Relaxed structures from a DFT study of Sc substituting for Al at the asymmetric 35.4° grain boundary (1 -4 1)/(-11 -4 5) (Σ27) in L12 Al3Sc

They can include metastable forms and reference structures, such as a clean host or a free molecule. Learned potentials proposed many of the starting structures, and made any amorphous part.

A form of the boundary (Al275Sc113), relaxed in r2SCAN:
388
Lattice="13.5538 0 -0.0041 -6.1608 15.6828 -0.0018 1.8306 -1.0645 32.6534" pbc="T T T"
Sc 6.777 0 0
Al 8.003 2.596 0.005
Al -3.08 7.841 0
Sc -1.852 10.456 0.021
Al -0.62 13.079 -0.004
Al -0.623 1.89 0.498
Al 0.609 4.502 0.494
Al 1.839 7.123 0.487
Al 3.073 9.738 0.495
Al 4.317 12.355 0.502
Al 5.54 14.966 0.499
Al 4.321 1.15 0.947
Sc 5.531 3.747 0.926
Al -4.313 11.609 0.949
Al 6.793 6.375 0.974
Sc 8.01 9.009 0.965
Sc -3.073 14.226 0.967
Al 9.231 0.452 1.493
Al 10.469 3.052 1.485
Al -1.851 5.645 1.483
Al -0.619 8.278 1.451
Al 0.621 10.904 1.463
Al 1.852 13.534 1.507
Sc 1.856 2.311 1.895
Al 3.078 4.929 1.897
Sc 4.32 7.545 1.881
Al 5.542 10.177 1.896
Sc 6.786 12.771 1.917
Al -5.534 15.385 1.929
Al 6.782 1.598 2.447
Al 8.018 4.145 2.379
Al 9.29 6.836 2.395
Al -1.827 12.05 2.407
Al -0.588 14.669 2.437
Al -3.093 9.437 2.455
Sc 11.727 0.836 2.898
Al -0.605 3.494 2.937
Sc 0.64 6.136 2.896
Al 1.881 8.73 2.92
Sc 3.071 11.341 2.883
Al 4.316 13.918 2.96
Al 5.506 5.324 3.323
Al -4.317 13.184 3.341
Al 3.101 0.167 3.4
Al 4.315 2.717 3.388
Al 6.743 8.054 3.427
Al 7.97 10.548 3.447
Al 9.228 2.039 3.838
Sc -0.593 9.881 3.831
Al -1.815 7.28 3.886
Sc 10.442 4.654 4.008
Al 0.614 12.469 3.982
Sc 1.866 15.143 4.008
Al 0.677 1.299 4.349
Al 1.899 3.949 4.285
Al 3.129 6.554 4.285
Al 4.408 9.191 4.302
Al 5.537 11.706 4.409
Al 6.76 14.34 4.364
Al 7.888 5.858 4.454
Al 5.532 0.597 4.783
Sc -1.9 13.634 4.772
Sc 6.805 3.232 4.949
Sc 9.225 8.338 4.902
Al -3.081 10.949 4.859
Al 11.78 2.399 5.229
Al -0.551 5.163 5.339
Al 0.661 7.765 5.36
Al 1.904 10.323 5.384
Al 3.117 12.841 5.404
Al 4.38 15.405 5.377
Al 4.22 4.322 5.587
Al -4.33 14.812 5.644
Sc 8.075 12.194 5.727
Sc 5.603 6.776 5.793
Sc 3.18 1.668 5.999
Al -1.695 8.805 6.301
Sc 6.651 9.552 6.323
Al 0.542 13.957 6.263
Al 0.661 3.074 6.447
Al 10.811 6.408 6.405
Al 3.341 8.309 6.49
Al 8.781 4.755 6.559
Sc 13.058 0.28 6.836
Sc 9.271 1.934 6.803
Sc 2.021 5.749 6.803
Sc -1.024 11.505 6.847
Al 5.516 13.213 6.776
Sc 6.311 0.789 7.559
Sc 11.641 3.839 7.574
Al 1.646 11.876 7.583
Al -2.035 14.651 7.58
Al 7.995 7.217 7.685
Sc 2.959 14.564 7.842
Al 5.019 5.022 7.969
Sc 1.165 8.99 7.986
Sc 9.526 10.031 7.955
Sc 4.146 10.701 8.151
Sc -4.578 13.543 8.197
Al 2.74 3.581 8.353
Al 6.92 11.61 8.406
Sc -1.099 7.139 8.676
Al 11.169 0.98 8.766
Al 0.279 2.346 8.781
Al 0.207 13.735 8.901
Sc 7.603 4.232 9.038
Al 10.043 5.75 8.97
Sc 4.09 7.57 9.063
Al -2.242 12.259 9.213
Al 5.197 2.681 9.325
Al 6.565 9.102 9.283
Sc 2.782 1.049 9.41
Al 13.81 -0.217 9.706
Al 1.476 6.112 9.663
Sc 5.353 13.862 9.709
Al 7.929 1.438 9.839
Al 10.131 3.129 9.996
Al -0.893 4.608 10.025
Al 2.823 12.486 9.958
Sc 0.266 11.073 10.067
Al -2.134 9.441 10.171
Al 5.288 0.108 10.343
Sc 8.97 7.936 10.423
Al 6.442 6.441 10.492
Al -3.391 14.258 10.643
Sc 3.977 4.89 10.694
Al 7.758 12.785 10.738
Al 2.765 9.739 10.756
Al 5.252 11.244 10.81
Al 1.533 3.418 10.919
Al 0.309 8.303 11.012
Al 10.154 0.373 11.167
Sc 12.571 1.954 11.171
Al -2.162 6.796 11.353
Sc 1.536 14.619 11.351
Al 8.868 5.264 11.489
Al -0.937 13.157 11.549
Al 6.448 3.76 11.638
Al 7.699 10.126 11.734
Sc -3.39 11.6 11.701
Al 3.971 2.258 11.832
Sc 5.242 8.617 11.924
Al 1.532 0.782 12.037
Al 2.761 7.151 11.971
Al 6.465 14.937 12.17
Sc 0.304 5.644 12.339
Al 4.014 13.47 12.304
Al 1.546 11.956 12.443
Al 11.358 4.141 12.484
Sc 8.905 2.589 12.576
Al -0.934 10.445 12.604
Al 6.463 1.117 12.757
Al 10.151 8.956 12.79
Al 7.671 7.445 12.935
Sc 4.008 -0.368 12.975
Al 5.227 5.96 13.076
Al -4.621 13.79 13.152
Al 2.765 4.475 13.276
Sc 6.456 12.277 13.259
Al 3.986 10.779 13.376
Al 0.295 2.965 13.482
Sc 1.531 9.289 13.53
Al 11.351 1.447 13.627
Al -0.938 7.804 13.743
Al 8.902 -0.052 13.756
Sc 10.134 6.297 13.911
Al 0.304 14.138 13.926
Al 7.678 4.786 14.072
Al -2.155 12.635 14.089
Sc 5.221 3.296 14.241
Al 8.921 11.128 14.241
Al 2.764 1.797 14.424
Al 6.459 9.62 14.371
Al 3.99 8.129 14.514
Sc 13.844 0.293 14.579
Al 1.533 6.649 14.702
Al 5.219 14.46 14.725
Al -0.945 5.144 14.895
Sc 2.76 12.959 14.866
Al 10.132 3.632 15.042
Al 0.306 11.458 15.037
Al 7.682 2.137 15.198
Sc -2.164 9.967 15.191
Al 5.237 0.637 15.367
Al 8.916 8.459 15.362
Sc 6.449 6.965 15.532
Al -3.397 14.809 15.529
Al 3.999 5.471 15.693
Al 7.681 13.301 15.68
Al 5.216 11.789 15.829
Sc 1.532 3.981 15.854
Al 12.612 2.472 16.019
Al 2.761 10.299 15.985
Sc 10.143 0.965 16.166
Al 0.302 8.808 16.155
Al 11.384 7.305 16.323
Al 1.526 15.147 16.325
Al 8.912 5.803 16.498
Sc -0.929 13.646 16.488
Al -3.399 12.139 16.635
Al 6.452 4.311 16.669
Al 3.998 2.822 16.825
Sc 7.681 10.63 16.8
Al 1.533 1.309 16.974
Al 5.215 9.139 16.96
Al 12.611 -0.199 17.124
Sc 2.765 7.645 17.121
Al 0.298 6.152 17.292
Al 3.977 13.974 17.286
Sc 11.377 4.643 17.463
Al 1.532 12.473 17.456
Al 8.907 3.152 17.617
Al -0.918 10.979 17.612
Sc 6.453 1.652 17.788
Al 10.158 9.467 17.759
Al 3.995 0.151 17.929
Al 7.681 7.961 17.951
Al 5.224 6.481 18.14
Sc -4.631 14.317 18.075
Al 6.45 12.814 18.23
Al 2.754 4.991 18.282
Al 0.293 3.483 18.413
Sc 3.993 11.315 18.413
Al 11.368 1.975 18.564
Al 1.536 9.825 18.581
Al 8.91 0.472 18.728
Sc -0.92 8.314 18.743
Al 10.152 6.806 18.911
Al 0.311 14.662 18.898
Al -2.137 13.164 19.026
Sc 7.682 5.322 19.124
Al 8.918 11.645 19.172
Al 5.228 3.832 19.278
Sc 2.757 2.334 19.395
Al 6.448 10.136 19.378
Al 13.835 0.82 19.502
Al 3.987 8.651 19.578
Al 1.543 7.165 19.718
Sc 5.206 14.978 19.678
Al -0.937 5.654 19.864
Al 2.75 13.494 19.896
Al 10.148 4.166 20.05
Sc 0.309 12.022 20.078
Al 7.668 2.654 20.211
Al -2.144 10.47 20.17
Al 5.2 1.14 20.35
Sc 8.91 8.966 20.315
Al 2.749 -0.327 20.484
Al 7.682 13.828 20.617
Sc 3.972 5.993 20.73
Al 6.453 7.459 20.683
Al 5.243 12.353 20.822
Al 1.515 4.484 20.92
Sc 12.604 3.011 20.952
Al 2.766 10.851 21.016
Al 10.15 1.454 21.105
Al 0.345 9.346 21.165
Sc 7.678 -0.008 21.303
Al 11.376 7.815 21.301
Sc -3.358 12.657 21.483
Al -0.94 14.238 21.487
Al 8.905 6.307 21.642
Al 7.681 11.193 21.735
Al 3.962 3.366 21.843
Al 1.456 1.825 21.916
Al 6.449 4.871 21.898
Al 12.605 0.352 22.011
Sc 5.237 9.72 21.959
Sc 0.243 6.674 22.231
Al 2.772 8.169 22.161
Al 3.925 14.503 22.31
Al 11.348 5.17 22.483
Sc 8.948 3.537 22.586
Al 10.107 10.002 22.629
Al 6.39 2.124 22.696
Al -0.917 11.482 22.657
Al 1.285 13.173 22.815
Sc 3.861 0.749 22.945
Al -4.596 14.827 22.947
Al 7.737 8.499 22.991
Sc 6.431 13.562 23.244
Al 4.016 11.929 23.329
Al 11.455 2.351 23.441
Al 2.648 5.508 23.371
Sc 5.124 7.04 23.59
Sc 1.611 10.379 23.616
Al -0.829 8.861 23.683
Al 9.007 0.875 23.752
Al 8.935 12.264 23.872
Al -1.956 13.63 23.887
Sc 10.313 7.472 23.978
Al 2.293 3.001 24.248
Al 6.474 11.03 24.301
Sc 13.792 1.067 24.456
Sc 5.068 3.91 24.503
Sc -0.313 4.579 24.699
Sc 8.049 5.62 24.668
Al 4.194 9.589 24.685
Sc 6.255 0.046 24.812
Al 1.219 7.393 24.968
Al 11.249 -0.041 25.074
Al 7.567 2.735 25.071
Sc -2.427 10.771 25.079
Sc 2.903 13.822 25.095
Sc 10.238 3.105 25.807
Sc -3.844 14.331 25.817
Al 3.698 1.397 25.878
Sc 7.193 8.862 25.85
Sc -0.057 12.676 25.851
Al 0.433 9.856 26.095
Al 5.873 6.301 26.164
Al -1.597 8.202 26.249
Al 8.552 11.537 26.206
Sc 2.563 5.058 26.331
Al 8.671 0.653 26.391
Al 10.908 5.805 26.353
Sc 6.034 12.943 26.654
Sc 1.139 2.416 26.927
Sc 3.611 7.834 26.861
Al 13.543 -0.201 27.01
Al 4.994 10.288 27.066
Al 6.097 1.77 27.249
Al 4.833 -0.794 27.276
Al 7.31 4.288 27.27
Al 8.553 6.846 27.294
Al 9.765 9.448 27.315
Al -2.566 12.211 27.424
Sc 2.409 11.379 27.704
Al 12.294 3.661 27.795
Sc -0.011 6.272 27.751
Sc 11.114 0.977 27.882
Al 3.681 14.013 27.87
Al 3.677 2.905 28.244
Al 1.326 8.752 28.2
Al 2.454 0.27 28.29
Al 8.537 13.312 28.305
Al 4.806 5.419 28.352
Al 6.085 8.057 28.369
Al 7.315 10.662 28.368
Sc 7.348 -0.532 28.646
Sc -1.229 9.957 28.646
Al 8.6 2.141 28.672
Sc 9.806 4.729 28.822
Al 11.029 7.33 28.768
Al -0.014 12.572 28.815
Al 1.244 4.062 29.207
Al 2.471 6.556 29.227
Al 13.531 1.426 29.313
Al 3.708 9.287 29.331
Al 4.898 11.893 29.265
Al 6.113 14.443 29.254
Al 4.898 0.692 29.693
Al 7.332 5.881 29.733
Al 9.819 11.116 29.716
Sc 6.143 3.27 29.771
Sc 8.574 8.474 29.758
Sc -2.513 13.774 29.755
Al 9.802 -0.059 30.217
Al 11.041 2.56 30.246
Al 12.307 5.174 30.198
Al 2.432 13.013 30.206
Al -0.076 7.774 30.258
Al 1.196 10.465 30.275
Al 14.748 -0.774 30.724
Sc 2.428 1.839 30.737
Al 3.672 4.433 30.758
Sc 4.893 7.065 30.773
Al 6.136 9.681 30.756
Sc 7.358 12.3 30.759
Al 7.362 1.076 31.147
Al 8.593 3.707 31.191
Al 9.833 6.333 31.202
Al 11.065 8.966 31.171
Al -1.255 11.558 31.169
Al -0.017 14.159 31.161
Sc 12.286 0.385 31.687
Al 13.527 3.002 31.704
Sc 1.204 5.602 31.689
Al 2.421 8.236 31.68
Sc 3.682 10.863 31.728
Al 4.893 13.46 31.707
Al 3.673 -0.355 32.155
Al 4.896 2.255 32.151
Al 6.14 4.873 32.159
Al 7.375 7.488 32.167
Al 8.605 10.108 32.16
Al 9.837 12.721 32.155
Sc 11.066 4.154 32.632

A form of the boundary (Al275Sc113), relaxed in r2SCAN:
388
Lattice="13.5538 0 -0.0093 -6.1608 15.6828 -0.003 1.8696 -1.3239 32.5395" pbc="T T T"
Sc 6.777 0 0
Sc 9.225 5.216 0.036
Al -3.08 7.841 0
Al 7.994 2.612 0.052
Al -0.622 1.891 0.492
Al 0.618 4.504 0.476
Al 1.846 7.127 0.478
Al 3.078 9.732 0.485
Al 4.313 12.344 0.503
Al 5.536 14.954 0.501
Al -4.3 11.616 0.918
Sc -3.043 14.231 0.92
Al 4.339 1.16 0.955
Sc 5.528 3.766 0.965
Al 6.774 6.376 0.996
Sc 8.009 9.004 0.957
Al -0.619 8.287 1.423
Al 0.626 10.889 1.428
Al -1.86 5.65 1.459
Al 1.854 13.509 1.461
Al 9.207 0.476 1.563
Al 10.41 3.024 1.562
Sc 1.876 2.314 1.87
Al 3.074 4.942 1.9
Sc 4.314 7.565 1.927
Al 5.543 10.173 1.912
Sc 6.789 12.763 1.932
Al -5.509 15.378 1.91
Al 9.236 6.825 2.427
Al -3.085 9.443 2.404
Al -1.829 12.043 2.37
Al -0.582 14.677 2.41
Al 6.823 1.633 2.539
Al 7.984 4.147 2.522
Sc 11.744 0.827 2.879
Al -0.591 3.481 2.874
Sc 0.597 6.125 2.869
Al 1.854 8.731 2.902
Sc 3.076 11.34 2.899
Al 4.34 13.918 2.938
Al -4.288 13.185 3.309
Al 3.142 0.166 3.368
Al 4.303 2.748 3.422
Al 5.51 5.362 3.368
Al 6.759 8.04 3.385
Al 8.009 10.567 3.37
Sc -0.623 9.873 3.795
Sc 10.514 4.7 3.918
Al -1.842 7.288 3.855
Al 0.599 12.43 3.929
Sc 1.87 14.997 3.943
Al 0.737 1.281 4.298
Al 1.858 3.947 4.252
Al 3.04 6.55 4.268
Al 6.797 14.355 4.336
Al 4.373 9.234 4.36
Al 5.532 11.739 4.416
Sc 9.136 2.059 4.499
Al 7.924 5.877 4.705
Sc -1.853 13.639 4.738
Al 5.609 0.612 4.786
Sc 9.225 8.405 4.84
Al -3.067 10.991 4.814
Al 11.899 2.371 5.14
Sc 6.55 3.367 5.209
Al -0.608 5.144 5.346
Al 0.586 7.748 5.314
Al 10.601 -0.209 5.371
Al 1.795 10.315 5.352
Al 3.128 12.86 5.393
Al 4.083 4.423 5.648
Al -4.261 14.768 5.596
Sc 5.461 6.959 5.73
Sc 8.032 12.134 5.671
Sc 3.229 1.652 5.998
Al 6.872 9.499 6.129
Al 0.579 13.883 6.237
Al -1.76 8.757 6.27
Al 0.662 3.047 6.416
Al 10.661 6.34 6.366
Al 3.098 8.228 6.422
Al 9.005 4.215 6.491
Al 5.584 13.395 6.735
Sc 13.243 0.264 6.796
Sc 1.864 5.728 6.785
Sc -1.006 11.467 6.812
Sc 4.343 10.755 7.132
Sc 6.409 0.693 7.543
Al 9.09 1.791 7.531
Sc 11.589 3.598 7.543
Sc 7.893 6.828 7.523
Al 1.686 11.766 7.563
Al -1.989 14.577 7.566
Sc 2.965 14.538 7.802
Al 5.255 5.085 7.945
Sc 9.458 10.003 7.914
Sc 1.024 8.95 7.956
Sc -4.532 13.431 8.122
Al 2.817 3.6 8.292
Al 6.927 11.529 8.265
Sc -1.153 7.03 8.615
Al 11.274 0.791 8.698
Al 0.307 2.284 8.741
Al 0.235 13.623 8.853
Al 10.106 5.522 8.992
Sc 4.019 7.552 9.02
Sc 7.71 3.998 9.054
Al 6.645 8.973 9.091
Al 5.187 2.621 9.185
Al -2.218 12.164 9.177
Sc 2.783 0.997 9.352
Al 1.461 6.01 9.633
Al 13.856 -0.348 9.658
Sc 5.376 13.73 9.66
Al 2.909 12.26 9.836
Al 7.79 1.343 10.024
Al 10.186 2.939 10.019
Al -0.887 4.489 9.966
Sc 0.273 10.976 10.044
Al -2.122 9.343 10.087
Al 5.28 -0.005 10.277
Al 6.465 6.316 10.3
Sc 9.014 7.787 10.338
Al 5.253 10.976 10.514
Al 7.78 12.629 10.638
Al -3.379 14.161 10.581
Sc 3.998 4.804 10.65
Al 2.749 9.627 10.784
Al 1.559 3.317 10.881
Al 0.312 8.189 10.974
Al 10.159 0.228 11.077
Sc 12.602 1.815 11.117
Al -2.135 6.653 11.31
Sc 1.551 14.463 11.294
Al 8.905 5.117 11.469
Al -0.927 13.045 11.504
Al 6.461 3.632 11.59
Al 7.716 9.987 11.63
Sc -3.371 11.48 11.644
Al 3.996 2.147 11.768
Al 2.762 7.039 11.934
Sc 5.257 8.46 11.858
Al 1.555 0.667 11.983
Al 6.481 14.79 12.103
Al 4.029 13.315 12.215
Sc 0.323 5.52 12.299
Al 11.387 4.001 12.449
Al 1.57 11.813 12.39
Sc 8.927 2.45 12.554
Al -0.928 10.317 12.559
Al 6.479 0.981 12.715
Al 10.168 8.826 12.724
Al 7.692 7.309 12.843
Sc 4.022 -0.487 12.925
Al 5.242 5.826 13.02
Al -4.61 13.66 13.081
Al 2.782 4.352 13.229
Sc 6.46 12.122 13.152
Al 3.996 10.628 13.299
Al 0.316 2.836 13.431
Sc 1.522 9.156 13.513
Al 11.374 1.302 13.573
Al 8.928 -0.197 13.693
Al -0.932 7.67 13.695
Sc 10.149 6.165 13.86
Al 0.319 14.011 13.875
Al 7.696 4.65 14.025
Al -2.149 12.51 14.034
Sc 5.236 3.167 14.187
Al 8.927 10.995 14.169
Al 6.47 9.486 14.288
Al 2.778 1.674 14.37
Sc 13.861 0.157 14.517
Al 3.998 7.998 14.462
Al 1.549 6.515 14.663
Al 5.238 14.314 14.656
Al -0.927 5.01 14.846
Sc 2.78 12.821 14.794
Al 10.154 3.495 14.996
Al 0.314 11.335 14.982
Sc -2.155 9.836 15.131
Al 7.695 1.999 15.152
Al 5.246 0.51 15.322
Al 8.926 8.331 15.288
Sc 6.465 6.835 15.455
Al -3.389 14.681 15.475
Al 4.014 5.342 15.643
Al 7.691 13.162 15.611
Sc 1.547 3.85 15.813
Al 5.231 11.646 15.754
Al 2.778 10.166 15.928
Al 12.632 2.332 15.969
Sc 10.162 0.823 16.108
Al 0.312 8.675 16.11
Al 11.397 7.172 16.261
Al 1.54 15.013 16.267
Al 8.928 5.669 16.43
Sc -0.921 13.521 16.433
Al 6.462 4.178 16.612
Al -3.392 12.011 16.571
Sc 7.693 10.493 16.727
Al 4.01 2.698 16.786
Al 1.549 1.182 16.929
Al 5.226 9.002 16.897
Al 12.629 -0.337 17.065
Sc 2.776 7.509 17.085
Al 3.994 13.834 17.219
Al 0.314 6.013 17.252
Sc 11.395 4.508 17.409
Al 1.545 12.345 17.388
Al -0.913 10.849 17.544
Al 8.926 3.009 17.558
Sc 6.46 1.523 17.746
Al 10.167 9.334 17.694
Al 4.002 0.03 17.884
Al 7.691 7.829 17.877
Sc -4.621 14.187 18.023
Al 5.242 6.346 18.078
Al 6.462 12.67 18.17
Al 2.77 4.858 18.252
Al 0.313 3.349 18.371
Sc 4.005 11.177 18.353
Al 11.389 1.834 18.506
Al 1.544 9.694 18.515
Al 8.922 0.333 18.665
Sc -0.909 8.179 18.68
Al 10.173 6.674 18.845
Al 0.312 14.541 18.847
Sc 7.718 5.188 19.027
Al -2.134 13.042 18.968
Al 8.924 11.508 19.109
Al 5.244 3.716 19.241
Al 6.458 9.992 19.311
Sc 2.78 2.222 19.389
Al 13.85 0.684 19.459
Al 3.998 8.518 19.52
Sc 5.218 14.83 19.615
Al 1.549 7.035 19.697
Al -0.928 5.518 19.817
Al 2.761 13.363 19.826
Al 10.168 4.027 19.981
Sc 0.314 11.894 19.986
Al 7.671 2.531 20.15
Al -2.146 10.343 20.091
Sc 8.917 8.824 20.241
Al 5.212 1.029 20.325
Al 2.759 -0.446 20.437
Al 6.478 7.305 20.606
Al 7.685 13.677 20.557
Sc 3.984 5.884 20.682
Al 5.244 12.197 20.772
Sc 12.611 2.864 20.896
Al 1.525 4.357 20.91
Al 10.167 1.299 21.037
Al 2.779 10.712 20.95
Al 0.335 9.226 21.071
Sc 7.689 -0.119 21.246
Al 11.376 7.691 21.23
Sc -3.362 12.528 21.423
Al -0.918 14.116 21.464
Al 8.929 6.155 21.566
Al 7.681 11.027 21.659
Al 6.491 4.717 21.757
Al 1.46 1.715 21.903
Sc 5.242 9.54 21.89
Al 12.619 0.183 21.959
Al 3.988 3.368 22.026
Sc 0.227 6.557 22.202
Al 2.775 8.028 22.24
Al 3.96 14.349 22.263
Sc 8.968 3.368 22.496
Al 11.363 5.001 22.454
Al -0.945 11.405 22.521
Al 1.451 13.001 22.516
Al 10.128 9.855 22.574
Al 6.332 2.084 22.705
Sc 3.864 0.614 22.88
Al 7.779 8.334 22.907
Al -4.616 14.692 22.882
Sc 6.457 13.347 23.188
Al 11.458 2.18 23.363
Al 2.596 5.371 23.45
Al 4.053 11.723 23.355
Sc 5.221 6.792 23.52
Al -0.866 8.821 23.549
Sc 1.531 10.346 23.486
Al 9.005 0.721 23.688
Al 8.933 12.06 23.8
Al -2.034 13.553 23.843
Sc 10.393 7.314 23.926
Al 6.423 10.744 24.248
Al 2.313 2.815 24.275
Sc 13.773 0.913 24.418
Sc -0.218 4.341 24.626
Sc 8.217 5.394 24.584
Al 3.985 9.259 24.595
Sc 6.275 -0.194 24.738
Al 11.23 -0.233 24.975
Al 7.554 2.578 24.977
Sc 1.347 7.515 25.017
Sc -2.348 10.746 24.997
Al 0.151 12.553 25.009
Sc 2.831 13.651 24.997
Sc 4.897 3.589 25.408
Sc 10.247 2.877 25.728
Sc -4.003 14.08 25.744
Al 3.656 0.949 25.805
Sc 7.376 8.616 25.755
Al 0.236 10.128 26.05
Al 6.143 6.115 26.118
Al 8.579 11.297 26.124
Al -1.421 8.004 26.174
Al 8.661 0.461 26.303
Al 11.001 5.587 26.27
Al 2.368 4.845 26.411
Sc 6.012 12.692 26.543
Sc 3.779 7.385 26.81
Al 13.501 -0.424 26.944
Sc 1.209 2.209 26.869
Al 5.157 9.921 26.892
Al 6.113 1.484 27.147
Al 7.445 4.029 27.188
Al 8.655 6.596 27.226
Al 9.848 9.2 27.194
Al -1.36 14.553 27.169
Sc 2.691 10.977 27.331
Al -2.658 11.973 27.4
Al 12.308 3.353 27.726
Sc 0.016 5.939 27.7
Sc 11.093 0.705 27.802
Al 1.316 8.467 27.836
Al 3.631 13.732 27.754
Sc 0.104 12.285 28.041
Al 3.708 2.605 28.124
Al 2.443 -0.011 28.204
Al 4.867 5.11 28.18
Al 8.503 13.063 28.242
Al 6.2 7.794 28.272
Al 7.382 10.397 28.288
Sc 7.37 -0.653 28.598
Al 8.642 1.914 28.611
Sc -1.274 9.644 28.622
Sc 9.863 4.471 28.745
Al 11.082 7.056 28.685
Al 4.937 11.595 29.118
Al 13.529 1.159 29.231
Al 1.232 3.777 29.17
Al 2.481 6.304 29.155
Al 3.73 8.982 29.172
Al 6.098 14.178 29.172
Al 4.9 0.426 29.602
Sc 6.164 3.004 29.641
Al 7.387 5.613 29.638
Sc 8.643 8.219 29.671
Al 9.831 10.862 29.666
Sc -2.504 13.517 29.661
Al 1.256 10.197 30.018
Al 2.417 12.711 30.001
Al 9.823 -0.333 30.13
Al 12.325 4.901 30.136
Al 0.004 7.519 30.113
Al 11.07 2.301 30.17
Al 14.749 -1.035 30.63
Sc 2.451 1.581 30.608
Al 3.698 4.171 30.628
Sc 4.926 6.779 30.613
Al 6.166 9.401 30.64
Sc 7.365 12.03 30.67
Al -1.17 11.32 30.978
Al 0.034 13.868 30.977
Al 7.386 0.834 31.08
Al 8.614 3.455 31.112
Al 9.859 6.057 31.117
Al 11.101 8.694 31.081
Al 2.466 7.968 31.545
Sc 12.283 0.113 31.62
Al 13.54 2.728 31.622
Sc 1.231 5.34 31.583
Sc 3.712 10.578 31.575
Al 4.902 13.184 31.585
Al 3.704 -0.61 32.039
Al 4.927 2 32.037
Al 9.862 12.453 32.048
Al 6.162 4.612 32.055
Al 7.395 7.217 32.062
Al 8.622 9.84 32.065
Sc 0.015 9.128 32.504
Al 1.246 11.732 32.489
